Relaxed point defects in BeO2Na2 (Ibam)

Each is one defect in a periodic cell, named by the atoms that it adds and removes. Nearby atoms may have rearranged, and its site needn't be the most stable one. Unless it was free, the lattice is the bulk crystal's, which may come from another functional.

O in place of one Na atom (Be16Na31O33, charge -2, atomic moments summing to 0.9 μB), loosely relaxed in r2SCAN:
80
Lattice="10.1053 0 0 5.0526 0 -8.85 5.0526 9.0682 0" pbc="T T T"
Be 6.993 3.88 -7.911
Be 12.433 4.504 -7.766
Be 10.192 8.927 -7.732
Be 15.194 9.067 -7.748
Na 14.569 3.304 -6.874
Na 12.02 1.452 -6.831
O 13.45 5.423 -6.76
O 9.231 0.892 -6.668
O 14.369 0.873 -6.675
Na 6.788 1.409 -6.713
Na 9.263 3.294 -6.662
Na 10.754 5.938 -6.658
Na 16.156 5.949 -6.678
O 11.613 3.698 -6.606
Na 13.397 7.716 -6.637
Na 8.37 7.764 -6.583
O 11.053 8.177 -6.571
O 16.107 8.235 -6.638
O 6.77 3.663 -6.411
O 8.553 5.584 -6.399
Be 10.147 0.077 -5.55
Be 12.616 4.57 -5.592
Be 5.105 0.038 -5.505
Be 7.677 4.656 -5.45
O 13.586 3.736 -4.558
Na 10.825 3.208 -4.456
O 11.75 5.471 -4.494
Na 14.498 5.961 -4.549
O 14.276 8.291 -4.458
O 6.001 0.903 -4.413
O 11.053 0.903 -4.442
Na 8.315 1.468 -4.411
Na 13.365 1.468 -4.445
Na 5.772 3.208 -4.398
O 6.697 5.469 -4.363
Na 6.899 7.723 -4.427
Na 11.952 7.724 -4.426
O 9.224 8.291 -4.396
O 8.533 3.736 -4.296
Na 9.448 5.961 -4.308
Be 12.729 4.657 -3.405
Be 10.157 0.038 -3.349
Be 5.094 0.077 -3.305
Be 7.563 4.572 -3.264
O 13.604 5.585 -2.455
O 11.821 3.665 -2.444
Na 13.422 7.765 -2.272
O 6.001 8.178 -2.283
O 4.178 0.892 -2.187
O 9.316 0.874 -2.18
Na 4.209 3.296 -2.192
O 6.56 3.698 -2.25
Na 5.701 5.94 -2.197
Na 11.105 5.949 -2.178
Na 8.344 7.716 -2.217
O 11.054 8.235 -2.217
Na 11.837 1.414 -2.142
O 8.397 5.423 -2.096
Na 6.968 1.45 -2.03
Na 9.516 3.304 -1.983
Be 7.379 4.504 -1.089
Be 15.245 8.927 -1.122
Be 10.143 9.067 -1.107
Be 12.045 3.883 -0.945
O 1.045 0.58 -0.002
O 5.954 0.833 -0.002
Na 3.235 1.227 -0.004
Na 9.018 1.632 -0.002
Na 5.683 3.077 -0.006
O 10.909 3.078 -0.002
O 3.263 3.455 -0.003
O 8.125 3.595 -0.003
O 11.589 5.257 -0.003
O 6.431 5.351 -0.002
Na 3.915 5.674 -0.001
Na 9.334 5.755 -0.003
Na 6.897 7.501 -0.002
Na 11.957 7.733 -0.002
O 9.251 8.149 -0.003
O 14.302 8.103 -0.003

O in place of one Be atom (Be15Na32O33, charge +2), loosely relaxed in r2SCAN:
80
Lattice="10.1053 0 0 5.0526 0 -8.85 5.0526 9.0682 0" pbc="T T T"
O 11.006 0.867 -8.834
O 13.531 3.669 -8.849
O 11.746 5.436 -8.846
Na 11.793 7.804 -8.806
O 14.23 8.219 -8.826
Be 7.59 4.538 -7.761
Be 12.634 4.542 -7.753
Be 10.084 0.009 -7.745
O 9.965 8.909 -7.407
Na 6.767 1.33 -6.798
Na 11.802 1.423 -6.662
Na 9.33 3.135 -6.657
Na 14.485 3.234 -6.659
O 6.693 3.654 -6.655
O 11.733 3.675 -6.653
Na 15.918 5.92 -6.66
O 4.227 0.813 -6.559
O 9.184 0.855 -6.643
O 8.481 5.405 -6.646
O 13.554 5.376 -6.641
Na 10.814 5.83 -6.612
Na 13.433 7.639 -6.624
Na 8.246 7.661 -6.627
O 16.063 8.217 -6.65
O 11.097 8.139 -6.346
Be 7.587 4.533 -5.537
Be 12.643 4.515 -5.541
Be 15.153 9.065 -5.549
Be 10.184 8.986 -5.259
O 11.005 0.874 -4.463
Na 8.285 1.38 -4.489
O 13.547 3.644 -4.452
O 14.274 8.183 -4.454
Na 13.333 1.373 -4.35
Na 5.821 3.147 -4.412
Na 10.809 3.171 -4.446
O 8.48 3.679 -4.431
O 6.686 5.395 -4.438
O 11.74 5.381 -4.442
Na 9.368 5.925 -4.395
Na 14.466 5.874 -4.436
Na 6.831 7.686 -4.415
O 9.168 8.214 -4.354
O 5.954 0.866 -4.342
Na 11.995 7.638 -4.265
Be 10.101 0.003 -3.37
Be 7.582 4.538 -3.322
Be 12.641 4.529 -3.337
Be 10.094 9.065 -3.208
O 9.182 0.869 -2.294
Na 11.938 1.416 -2.317
Na 13.368 7.664 -2.272
O 5.947 8.212 -2.267
O 4.16 0.881 -2.177
Na 6.862 1.381 -2.182
Na 9.366 3.149 -2.238
Na 4.349 3.181 -2.219
O 6.68 3.688 -2.207
O 11.738 3.69 -2.234
O 8.481 5.4 -2.218
O 13.547 5.396 -2.244
Na 5.793 5.93 -2.22
Na 10.818 5.892 -2.197
O 10.988 8.192 -2.167
Na 8.279 7.691 -2.143
Be 10.12 0.05 -1.198
Be 5.04 0.008 -1.065
Be 7.587 4.548 -1.112
Be 12.649 4.549 -1.129
O 0.956 1.006 -0.29
O 14.156 8.205 -0.244
Na 3.282 1.435 -0.052
Na 10.834 3.236 -0.067
Na 8.392 1.356 -0.018
Na 5.807 3.16 -0.014
O 3.454 3.708 -0.02
O 11.74 5.402 -0.012
Na 4.329 5.907 -0.024
Na 9.344 5.941 -0.008
Na 11.856 7.681 -0.033

O in place of one Be atom (Be15Na32O33, charge -2), relaxed in r2SCAN:
80
Lattice="10.1053 0 0 5.0526 0 -8.85 5.0526 9.0682 0" pbc="T T T"
O 10.909 0.914 -8.806
Na 10.896 3.146 -8.817
O 13.517 3.614 -8.827
O 8.478 3.71 -8.847
O 16.693 5.336 -8.812
O 11.786 5.402 -8.8
Na 9.337 5.843 -8.799
Na 14.306 5.931 -8.815
Na 16.641 7.589 -8.8
O 18.674 7.986 -8.829
O 14.221 8.207 -8.848
Na 13.945 1.124 -8.601
Na 11.794 7.935 -8.525
Be 10.022 0.031 -7.741
Be 7.548 4.518 -7.72
Be 12.643 4.503 -7.71
Na 6.547 1.222 -6.885
O 9.088 0.84 -6.671
Na 11.982 1.366 -6.712
Na 8.627 7.816 -6.668
O 15.996 8.215 -6.663
Na 9.305 3.089 -6.627
Na 14.451 3.21 -6.566
O 6.697 3.634 -6.608
O 11.721 3.686 -6.607
O 8.459 5.395 -6.611
O 13.573 5.362 -6.603
Na 10.861 5.886 -6.615
Na 15.919 5.924 -6.595
Na 13.355 7.653 -6.521
O 14.28 1.022 -6.353
O 11.08 8.072 -6.356
Be 10.074 0.038 -5.593
Be 5.113 0.019 -5.474
Be 7.58 4.527 -5.503
Be 12.642 4.538 -5.494
O 10.943 0.996 -4.596
Na 6.924 7.742 -4.562
Na 8.246 1.348 -4.508
O 14.307 8.193 -4.452
Na 13.353 1.37 -4.393
Na 5.821 3.072 -4.412
Na 10.795 3.221 -4.444
O 8.47 3.687 -4.393
O 13.529 3.692 -4.369
O 6.671 5.405 -4.409
O 11.722 5.403 -4.412
Na 9.359 5.964 -4.428
O 6.034 0.854 -4.291
Na 14.467 5.904 -4.34
Na 11.893 7.691 -4.323
O 9.208 8.229 -4.32
Be 10.175 0.072 -3.449
Be 5.078 0.044 -3.266
Be 7.555 4.562 -3.287
Be 12.609 4.565 -3.295
O 6.252 8.417 -2.523
O 9.277 0.862 -2.311
Na 12.048 1.528 -2.348
O 4.203 0.964 -2.181
Na 9.351 3.111 -2.2
Na 4.382 3.255 -2.195
O 6.671 3.695 -2.183
O 11.682 3.733 -2.218
O 8.477 5.403 -2.182
O 13.488 5.426 -2.196
Na 10.792 5.914 -2.192
Na 8.335 7.746 -2.166
Na 13.302 7.78 -2.208
Na 5.838 6.174 -2.08
O 10.961 8.201 -2.139
Na 6.966 1.359 -2.031
Be 10.431 0.094 -1.357
Be 5.03 0.062 -1.084
Be 7.573 4.529 -1.083
Be 12.592 4.561 -1.098
O 4.793 7.789 -0.709
O 1.066 1.035 -0.322
Na 3.266 1.435 -0.04
Na 10.816 3.196 -0.038

O in place of one Be atom (Be15Na32O33, charge +1, atomic moments summing to 0.8 μB), loosely relaxed in r2SCAN:
80
Lattice="10.1053 0 0 5.0526 0 -8.85 5.0526 9.0682 0" pbc="T T T"
O 16.837 5.443 -8.838
O 11.753 5.481 -8.817
Na 9.381 5.898 -8.804
Na 16.884 7.716 -8.818
Na 11.8 7.91 -8.689
Be 10.064 0.024 -7.759
Be 7.618 4.519 -7.755
Be 12.659 4.562 -7.739
O 9.366 8.301 -7.648
Na 6.688 1.285 -6.871
O 14.208 0.476 -6.842
Na 11.807 1.363 -6.68
Na 9.375 3.138 -6.657
Na 14.487 3.215 -6.693
O 6.702 3.642 -6.657
O 11.786 3.637 -6.656
Na 15.875 5.846 -6.666
O 15.997 8.173 -6.652
O 9.209 0.879 -6.646
O 8.54 5.338 -6.634
O 13.58 5.37 -6.622
Na 10.885 5.871 -6.569
Na 13.502 7.627 -6.606
O 11.315 8.139 -6.3
Na 7.977 7.428 -6.22
Be 10.106 -0.001 -5.54
Be 7.612 4.51 -5.534
Be 12.674 4.496 -5.531
Be 10.19 8.869 -5.466
Na 8.236 1.374 -4.561
O 5.853 0.875 -4.499
O 11.045 0.859 -4.451
O 6.714 5.441 -4.463
Na 3.285 1.342 -4.416
Na 5.821 3.188 -4.426
Na 10.833 3.151 -4.443
O 13.569 3.622 -4.436
O 8.467 3.663 -4.407
O 11.757 5.352 -4.436
Na 9.424 5.863 -4.355
Na 14.467 5.875 -4.424
O 9.193 8.157 -4.406
O 14.284 8.215 -4.416
Na 12.042 7.584 -4.259
Na 6.753 7.699 -4.222
Be 10.08 0.068 -3.345
Be 12.642 4.537 -3.327
Be 7.577 4.564 -3.32
Be 10.093 9.029 -3.301
O 9.187 0.937 -2.271
Na 11.997 1.476 -2.306
O 4.186 0.881 -2.249
Na 6.85 1.414 -2.245
Na 4.351 3.197 -2.218
Na 9.382 3.196 -2.247
O 6.673 3.719 -2.201
O 11.756 3.73 -2.219
O 8.477 5.435 -2.22
O 13.561 5.446 -2.233
Na 5.8 5.93 -2.166
Na 10.853 5.924 -2.17
Na 13.438 7.724 -2.23
O 5.893 8.241 -2.187
O 11.045 8.23 -2.224
Na 8.26 7.719 -2.089
Be 10.226 0.252 -1.194
Be 5.074 0.037 -1.114
Be 7.594 4.585 -1.106
Be 12.678 4.58 -1.12
O 1.015 1.062 -0.226
O 14.084 8.436 -0.159
Na 8.32 1.5 -0.073
Na 10.868 3.265 -0.093
O 5.954 0.896 -0.007
Na 3.294 1.447 -0.042
Na 5.8 3.203 -0.004
O 3.471 3.707 -0.029
O 8.5 3.726 -0.01
Na 9.337 5.971 -0.004
O 9.205 8.244 -0.023

O in place of one Be atom (Be15Na32O33, charge -1, atomic moments summing to 0.9 μB), loosely relaxed in r2SCAN:
80
Lattice="10.1053 0 0 5.0526 0 -8.85 5.0526 9.0682 0" pbc="T T T"
O 10.919 0.906 -8.811
Na 10.892 3.151 -8.821
O 13.526 3.616 -8.829
O 11.783 5.405 -8.806
O 16.726 5.356 -8.817
Na 9.365 5.822 -8.783
Na 14.318 5.923 -8.822
Na 16.597 7.575 -8.809
O 18.628 8.078 -8.785
Na 13.86 1.254 -8.671
Na 11.86 7.892 -8.571
Be 10.019 0.03 -7.742
Be 7.562 4.518 -7.722
Be 12.649 4.503 -7.713
Na 6.572 1.239 -6.875
O 9.095 0.835 -6.659
Na 11.938 1.371 -6.713
O 16.008 8.222 -6.658
Na 9.307 3.094 -6.629
Na 14.477 3.204 -6.577
O 6.7 3.638 -6.613
O 11.739 3.669 -6.608
O 8.468 5.398 -6.616
O 13.577 5.36 -6.61
Na 10.859 5.854 -6.605
Na 15.916 5.921 -6.598
Na 8.511 7.747 -6.61
Na 13.38 7.637 -6.522
O 14.278 0.946 -6.426
O 11.06 8.073 -6.394
Be 10.077 0.034 -5.581
Be 7.587 4.529 -5.505
Be 12.658 4.531 -5.499
Be 10.156 9.044 -5.474
O 10.963 0.967 -4.556
Na 8.234 1.373 -4.512
Na 6.889 7.733 -4.519
Na 13.374 1.38 -4.417
Na 5.834 3.106 -4.393
Na 10.811 3.217 -4.448
O 8.479 3.685 -4.397
O 13.552 3.686 -4.379
O 6.683 5.411 -4.41
O 11.744 5.407 -4.417
Na 14.477 5.909 -4.354
Na 9.365 5.953 -4.419
O 14.285 8.208 -4.442
O 5.997 0.857 -4.349
Na 11.908 7.681 -4.327
O 9.194 8.226 -4.34
Be 10.151 0.063 -3.431
Be 5.069 0.04 -3.277
Be 7.568 4.559 -3.291
Be 12.629 4.569 -3.3
O 6.184 8.366 -2.452
Na 12.054 1.523 -2.363
O 9.258 0.852 -2.278
O 4.192 0.942 -2.197
Na 9.362 3.127 -2.221
Na 4.378 3.239 -2.195
O 6.674 3.696 -2.187
O 11.712 3.737 -2.219
O 8.484 5.4 -2.185
O 13.519 5.446 -2.193
Na 10.8 5.913 -2.194
Na 8.33 7.725 -2.17
Na 13.311 7.775 -2.226
O 10.979 8.219 -2.159
Na 5.845 6.101 -2.096
Na 6.94 1.38 -2.042
Be 10.408 0.137 -1.335
Be 5.027 0.06 -1.088
Be 7.583 4.524 -1.085
Be 12.617 4.569 -1.099
O 4.738 7.883 -0.528
O 1.065 1.035 -0.305
Na 10.838 3.223 -0.052
Na 3.287 1.457 -0.034
O 3.44 3.712 0.001
O 9.163 8.21 -0.004

Na in place of one O atom (Be16Na33O31, charge +1), loosely relaxed in r2SCAN:
80
Lattice="10.1053 0 0 5.0526 0 -8.85 5.0526 9.0682 0" pbc="T T T"
Na 13.324 1.386 -8.838
O 13.522 3.65 -8.842
O 16.788 5.451 -8.837
Na 14.424 5.878 -8.838
Na 16.962 7.707 -8.848
O 14.236 8.183 -8.844
Na 8.739 1.701 -8.652
Na 11.691 7.427 -8.64
Be 12.63 4.512 -7.738
Be 7.589 4.588 -7.734
Be 10.029 9.048 -7.681
Be 15.157 9.031 -7.724
Na 14.44 3.137 -6.674
O 14.195 0.827 -6.626
O 9.221 0.873 -6.622
Na 6.857 1.382 -6.584
Na 11.847 1.39 -6.632
Na 9.374 3.219 -6.571
O 6.691 3.693 -6.639
O 11.724 3.663 -6.624
O 8.487 5.422 -6.611
O 13.523 5.396 -6.649
Na 10.806 5.847 -6.584
Na 15.879 5.905 -6.64
Na 8.257 7.67 -6.594
Na 13.363 7.692 -6.614
O 10.941 8.17 -6.622
O 16.043 8.196 -6.639
Be 10.094 0.007 -5.531
Be 12.641 4.531 -5.534
Be 7.566 4.555 -5.524
Be 10.069 9.048 -5.512
Na 13.392 1.387 -4.497
Na 10.804 3.237 -4.45
O 5.909 0.866 -4.428
O 10.974 0.886 -4.434
Na 8.307 1.388 -4.414
Na 5.782 3.175 -4.439
O 8.476 3.669 -4.432
O 13.517 3.671 -4.411
O 6.683 5.411 -4.403
O 11.732 5.424 -4.446
Na 9.363 5.893 -4.43
Na 14.431 5.912 -4.445
Na 11.876 7.696 -4.443
Na 16.916 7.699 -4.438
O 9.175 8.195 -4.41
O 14.26 8.195 -4.432
Be 5.022 0.004 -3.321
Be 10.077 0.001 -3.345
Be 7.581 4.507 -3.316
Be 12.621 4.588 -3.325
Na 11.844 1.646 -2.531
Na 8.401 7.527 -2.336
Na 13.288 7.681 -2.271
O 9.133 0.815 -2.24
O 4.106 0.867 -2.195
Na 6.818 1.373 -2.238
Na 9.352 3.132 -2.175
Na 4.319 3.205 -2.232
O 6.674 3.645 -2.221
O 11.705 3.777 -2.212
O 8.494 5.345 -2.203
O 13.542 5.448 -2.237
Na 5.779 5.901 -2.228
Na 10.826 5.911 -2.197
O 5.968 8.24 -2.19
O 10.961 8.203 -2.215
Be 15.05 9.047 -1.169
Be 7.582 4.503 -1.109
Be 12.638 4.614 -1.112
Be 10.101 9.048 -1.108
Na 2.429 0.174 -0.891
O 5.921 0.856 -0.001
Na 5.844 3.188 -0.007
Na 10.884 3.182 -0.003
O 3.481 3.803 -0.009
O 6.643 5.322 -0.007
Na 4.291 5.936 -0.009
O 14.289 8.239 -0.001

Na in place of one O atom (Be16Na33O31, charge +3), loosely relaxed in r2SCAN:
80
Lattice="10.1053 0 0 5.0526 0 -8.85 5.0526 9.0682 0" pbc="T T T"
Be 7.627 4.509 -7.766
Be 12.622 4.483 -7.755
Na 15.179 4.505 -7.843
Be 15.163 9.047 -7.75
Be 9.942 8.781 -7.535
O 14.224 0.722 -6.673
Na 11.825 1.357 -6.661
O 6.667 3.6 -6.699
O 8.484 5.352 -6.659
O 13.563 5.358 -6.654
O 11.078 8.208 -6.682
O 16.064 8.203 -6.66
O 9.233 0.857 -6.632
Na 9.42 3.147 -6.622
O 11.758 3.639 -6.648
Na 10.835 5.853 -6.628
Na 13.403 7.648 -6.639
Na 14.218 2.894 -6.464
Na 8.171 7.578 -6.458
Na 6.983 1.345 -6.449
Na 16.022 6.058 -6.435
Be 15.172 9.052 -5.552
Be 7.603 4.479 -5.54
Be 12.639 4.502 -5.528
Be 10.13 9.035 -5.48
Na 10.847 3.135 -4.45
O 8.479 3.621 -4.453
Na 11.87 7.63 -4.499
O 5.959 0.829 -4.44
O 11.029 0.832 -4.438
Na 3.282 1.308 -4.447
Na 8.348 1.362 -4.372
Na 5.806 3.148 -4.418
O 13.525 3.599 -4.431
O 6.704 5.368 -4.445
O 11.761 5.367 -4.43
Na 9.393 5.846 -4.406
Na 14.418 5.838 -4.42
O 9.232 8.156 -4.45
O 14.292 8.167 -4.42
Na 6.839 7.657 -4.344
Be 15.186 9.061 -3.395
Be 7.593 4.493 -3.338
Be 12.65 4.472 -3.335
Be 10.125 9.022 -3.318
Na 12.032 1.343 -2.432
Na 13.193 7.549 -2.418
Na 4.353 3.145 -2.255
Na 8.345 7.678 -2.274
O 4.18 0.841 -2.246
O 9.236 0.807 -2.189
Na 6.804 1.361 -2.234
Na 9.369 3.14 -2.248
O 6.691 3.629 -2.234
O 11.751 3.605 -2.212
O 13.563 5.347 -2.228
O 8.479 5.363 -2.232
Na 10.835 5.821 -2.235
Na 5.815 5.856 -2.24
O 10.978 8.133 -2.211
O 6.031 8.219 -2.202
Be 15.005 8.804 -1.35
Be 7.583 4.466 -1.144
Be 12.675 4.517 -1.14
Be 10.11 9.033 -1.13
Na 11.175 2.833 -0.189
Na 9.122 6.131 -0.215
O 5.963 0.822 -0.023
Na 8.242 1.299 -0.035
Na 3.595 1.45 -0.007
Na 5.828 3.14 -0.022
O 3.437 3.638 -0.019
O 8.497 3.574 -0.022
O 6.72 5.354 -0.014
O 11.774 5.391 -0.031
Na 4.361 5.858 -0.029
Na 6.815 7.62 -0.011
Na 11.906 7.657 -0.021
O 14.49 8.247 -0.024
O 9.131 8.269 -0.006

Na in place of one O atom (Be16Na33O31, charge +2, atomic moments summing to 0.3 μB), loosely relaxed in r2SCAN:
80
Lattice="10.1053 0 0 5.0526 0 -8.85 5.0526 9.0682 0" pbc="T T T"
Na 15.198 4.42 -7.898
Be 7.644 4.519 -7.757
Be 12.611 4.49 -7.758
Be 15.176 9.043 -7.752
Be 9.979 8.872 -7.601
Na 11.838 1.351 -6.656
O 6.694 3.627 -6.671
O 13.597 5.332 -6.674
O 11.023 8.173 -6.66
O 16.082 8.205 -6.656
O 14.187 0.712 -6.645
O 9.24 0.853 -6.636
Na 9.415 3.142 -6.622
O 11.752 3.643 -6.645
O 8.504 5.359 -6.645
Na 10.834 5.859 -6.635
Na 13.393 7.646 -6.647
Na 6.94 1.329 -6.523
Na 14.234 2.879 -6.469
Na 16.025 6.043 -6.462
Na 8.233 7.596 -6.517
Be 15.171 9.045 -5.552
Be 7.612 4.492 -5.533
Be 12.645 4.5 -5.536
Be 10.109 9.01 -5.494
O 5.953 0.824 -4.454
Na 11.886 7.636 -4.475
O 14.276 8.156 -4.451
O 11.015 0.827 -4.428
Na 3.278 1.301 -4.43
Na 8.34 1.359 -4.401
Na 5.82 3.145 -4.427
Na 10.851 3.129 -4.433
O 8.49 3.63 -4.438
O 13.533 3.605 -4.436
O 6.708 5.379 -4.44
O 11.767 5.367 -4.442
Na 14.422 5.848 -4.425
Na 9.398 5.858 -4.403
Na 6.849 7.67 -4.37
O 9.222 8.148 -4.424
Be 15.156 9.034 -3.384
Be 7.593 4.501 -3.334
Be 12.65 4.483 -3.335
Be 10.127 9.023 -3.321
Na 12.004 1.302 -2.384
Na 13.248 7.587 -2.356
Na 4.346 3.139 -2.25
Na 8.335 7.68 -2.261
O 4.19 0.839 -2.242
O 9.18 0.784 -2.226
Na 6.817 1.364 -2.236
Na 9.374 3.119 -2.211
O 6.673 3.645 -2.238
O 11.761 3.618 -2.219
O 8.482 5.362 -2.225
O 13.563 5.357 -2.236
Na 10.845 5.838 -2.221
Na 5.799 5.867 -2.237
O 11.001 8.146 -2.217
O 5.973 8.185 -2.225
Be 15.037 8.889 -1.287
Be 7.561 4.48 -1.143
Be 12.679 4.524 -1.137
Be 10.124 9.032 -1.128
Na 11.27 2.723 -0.187
Na 9.099 6.118 -0.183
O 5.964 0.835 -0.022
Na 8.262 1.312 -0.029
Na 3.525 1.404 -0.008
Na 5.812 3.14 -0.021
O 3.455 3.649 -0.016
O 8.433 3.584 -0.029
O 6.71 5.386 -0.01
O 11.787 5.397 -0.021
Na 4.36 5.876 -0.025
Na 6.808 7.694 -0.014
Na 11.922 7.67 -0.018
O 9.176 8.241 -0.005
O 14.398 8.22 -0.025

Na in place of one Be atom (Be15Na33O32, charge -1), loosely relaxed in r2SCAN:
80
Lattice="10.1053 0 0 5.0526 0 -8.85 5.0526 9.0682 0" pbc="T T T"
O 11.022 0.865 -8.828
Na 10.864 3.15 -8.834
O 13.508 3.643 -8.847
O 11.756 5.426 -8.849
Na 14.401 5.918 -8.835
O 14.241 8.204 -8.83
Be 7.579 4.535 -7.752
Na 5.056 0.001 -7.743
Be 10.104 -0.001 -7.746
Be 12.633 4.535 -7.735
O 9.191 0.865 -6.66
Na 9.353 3.153 -6.658
Na 15.909 5.916 -6.658
O 16.071 8.202 -6.661
Na 6.825 1.319 -6.597
Na 11.919 1.398 -6.598
Na 14.415 3.162 -6.611
O 6.702 3.644 -6.641
O 11.709 3.695 -6.636
O 8.455 5.428 -6.642
O 13.556 5.374 -6.635
Na 10.851 5.907 -6.614
Na 13.344 7.67 -6.597
Na 8.328 7.754 -6.599
O 14.139 0.974 -6.273
O 11.124 8.095 -6.265
Be 10.106 0 -5.575
Be 7.579 4.535 -5.533
Be 12.632 4.534 -5.521
Be 5.051 -0.001 -5.374
O 10.991 0.89 -4.495
O 14.271 8.182 -4.494
Na 8.313 1.379 -4.449
Na 5.772 3.139 -4.433
Na 10.819 3.174 -4.433
O 8.488 3.684 -4.432
O 13.537 3.684 -4.413
O 6.672 5.387 -4.431
O 11.728 5.384 -4.414
Na 9.388 5.933 -4.444
Na 14.444 5.896 -4.436
Na 6.844 7.693 -4.448
O 5.982 0.873 -4.281
Na 3.24 1.403 -4.299
Na 11.92 7.664 -4.294
O 9.175 8.198 -4.281
Be 10.106 0.001 -3.409
Be 7.581 4.535 -3.32
Be 12.633 4.535 -3.318
Be 5.052 0.004 -3.232
O 9.18 0.873 -2.359
O 5.978 8.197 -2.356
Na 11.917 1.399 -2.342
Na 13.35 7.67 -2.341
Na 6.85 1.375 -2.188
Na 9.381 3.137 -2.2
Na 4.34 3.18 -2.201
O 6.672 3.685 -2.209
O 11.728 3.682 -2.224
O 8.488 5.387 -2.21
O 13.538 5.385 -2.223
Na 5.777 5.932 -2.206
Na 10.82 5.888 -2.203
Na 8.314 7.691 -2.196
O 4.169 0.891 -2.144
O 10.987 8.18 -2.146
Be 10.104 0.003 -1.26
Be 5.053 0.002 -1.063
Be 7.58 4.535 -1.108
Be 12.631 4.535 -1.118
O 1.022 0.974 -0.368
O 14.135 8.098 -0.367
Na 6.831 7.754 -0.054
Na 8.335 1.316 -0.032
Na 3.243 1.402 -0.04
Na 10.851 3.16 -0.025
O 3.451 3.698 -0.003
O 11.708 5.374 -0.003
Na 4.308 5.911 -0.027
Na 11.914 7.67 -0.043

Be in place of one O atom (Be17Na32O31, charge +2), loosely relaxed in r2SCAN:
80
Lattice="10.1053 0 0 5.0526 0 -8.85 5.0526 9.0682 0" pbc="T T T"
Na 8.373 1.485 -8.829
O 14.191 8.249 -8.843
Be 15.467 1.412 -8.162
Be 12.652 4.538 -7.762
Be 7.643 4.553 -7.766
Be 10.07 0.01 -7.743
Be 9.952 8.607 -7.614
O 14.567 1.034 -7.08
O 11.769 3.648 -6.662
O 6.655 3.704 -6.7
O 13.538 5.416 -6.656
Na 15.875 5.912 -6.662
O 9.217 0.863 -6.608
Na 11.836 1.402 -6.647
Na 9.429 3.158 -6.641
Na 14.44 3.296 -6.603
O 8.55 5.334 -6.63
Na 10.842 5.786 -6.63
Na 13.361 7.679 -6.622
O 10.883 8.031 -6.57
O 16.066 8.226 -6.643
Na 8.105 7.472 -6.47
Na 7.055 1.491 -6.366
Be 7.599 4.521 -5.553
Be 12.644 4.532 -5.546
Be 15.161 9.06 -5.524
Be 10.222 8.924 -5.407
O 5.983 0.796 -4.453
O 8.456 3.616 -4.451
O 13.553 3.658 -4.457
O 6.719 5.412 -4.453
O 9.111 8.283 -4.491
O 10.976 0.878 -4.386
Na 13.301 1.408 -4.351
Na 5.796 3.172 -4.407
Na 10.845 3.193 -4.426
O 11.743 5.386 -4.444
Na 9.388 5.911 -4.424
Na 14.464 5.873 -4.445
Na 11.986 7.611 -4.366
O 14.29 8.165 -4.413
Na 8.404 1.359 -4.342
Na 6.78 7.689 -4.349
Be 7.602 4.519 -3.342
Be 12.654 4.535 -3.343
Be 15.15 9.045 -3.328
Be 10.057 9.064 -3.303
Na 6.74 1.369 -2.292
O 13.601 5.39 -2.27
O 9.096 0.761 -2.193
O 4.136 0.882 -2.242
Na 11.882 1.428 -2.178
Na 9.354 3.095 -2.245
Na 4.33 3.169 -2.225
O 6.708 3.65 -2.228
O 11.755 3.714 -2.218
O 8.508 5.386 -2.24
Na 5.804 5.879 -2.234
Na 10.834 5.884 -2.23
Na 13.27 7.592 -2.235
Na 8.315 7.676 -2.225
O 5.96 8.227 -2.167
O 10.925 8.175 -2.234
Be 15.018 8.935 -1.22
Be 4.993 0.012 -1.108
Be 7.606 4.53 -1.135
Be 12.722 4.587 -1.143
Na 8.062 1.446 -0.174
Na 10.759 3.647 -0.145
Na 6.889 7.634 -0.052
O 5.896 0.877 -0.016
Na 5.782 3.2 -0.027
O 3.484 3.716 -0.029
O 8.509 3.674 -0.015
O 6.71 5.393 -0.025
O 11.859 5.522 -0.023
Na 4.372 5.857 -0.011
Na 9.309 6.006 -0.022
Na 11.866 7.741 -0.009
O 14.312 8.114 -0.016

Be in place of one O atom (Be17Na32O31, charge +4), relaxed in r2SCAN:
80
Lattice="10.1053 0 0 5.0526 0 -8.85 5.0526 9.0682 0" pbc="T T T"
Na 12.627 0.071 -8.83
Be 13.887 2.083 -8.845
O 8.499 3.65 -8.848
O 13.545 3.563 -8.845
Na 14.218 5.9 -8.849
Na 11.865 7.62 -8.848
O 19.62 8.092 -8.845
Be 10.013 0.1 -7.745
Be 7.65 4.522 -7.732
Be 12.604 4.54 -7.686
Be 9.92 9.036 -7.672
O 14.19 1.286 -7.519
O 16.151 8.269 -6.767
Na 11.9 1.534 -6.718
O 6.705 3.662 -6.651
Na 8.309 7.465 -6.747
O 10.962 8.463 -6.704
O 9.194 0.836 -6.56
Na 9.423 3.151 -6.628
O 11.713 3.726 -6.627
O 8.566 5.333 -6.622
O 13.549 5.412 -6.644
Na 10.869 5.935 -6.583
Na 15.895 5.851 -6.612
Na 13.365 7.692 -6.613
Na 14.514 3.308 -6.539
Na 6.972 1.466 -6.444
Be 10.198 -0.001 -5.614
Be 7.627 4.497 -5.532
Be 12.642 4.543 -5.517
Be 10.427 8.863 -5.313
Na 7.085 7.594 -4.652
O 11.132 0.798 -4.477
Na 3.379 1.345 -4.488
Na 10.903 3.161 -4.477
O 9.345 8.154 -4.487
O 6.082 0.802 -4.374
Na 8.432 1.344 -4.369
Na 5.851 3.16 -4.37
O 8.484 3.615 -4.401
O 13.536 3.615 -4.449
O 6.738 5.411 -4.447
O 11.788 5.409 -4.399
Na 9.443 5.815 -4.416
Na 14.496 5.813 -4.435
O 14.393 8.152 -4.377
Na 12.136 7.592 -4.195
Be 15.47 8.856 -3.543
Be 7.593 4.541 -3.331
Be 12.682 4.494 -3.317
Be 10.195 9.067 -3.244
Na 12.016 1.458 -2.411
O 4.136 0.831 -2.297
Na 9.46 3.305 -2.307
Na 5.815 5.931 -2.267
Na 4.37 3.146 -2.221
O 6.663 3.723 -2.221
O 11.76 3.657 -2.197
O 13.62 5.329 -2.226
O 8.499 5.409 -2.203
Na 10.842 5.843 -2.239
Na 8.314 7.689 -2.236
O 15.999 8.453 -2.15
Na 6.853 1.527 -2.125
Na 13.358 7.464 -2.098
O 11.093 8.264 -2.093
O 9.144 1.287 -1.318
Be 7.55 4.54 -1.162
Be 14.97 9.032 -1.172
Be 4.961 0.098 -1.113
Be 12.703 4.52 -1.116
O 5.698 1.035 -0.006
Na 3.379 1.494 -0.007
Na 5.762 3.26 0.001
Na 10.926 3.352 0
O 6.766 5.387 0
O 11.815 5.396 0
Na 4.424 5.766 0
Na 11.177 7.359 -0.006
O 9.091 8.263 -0.002
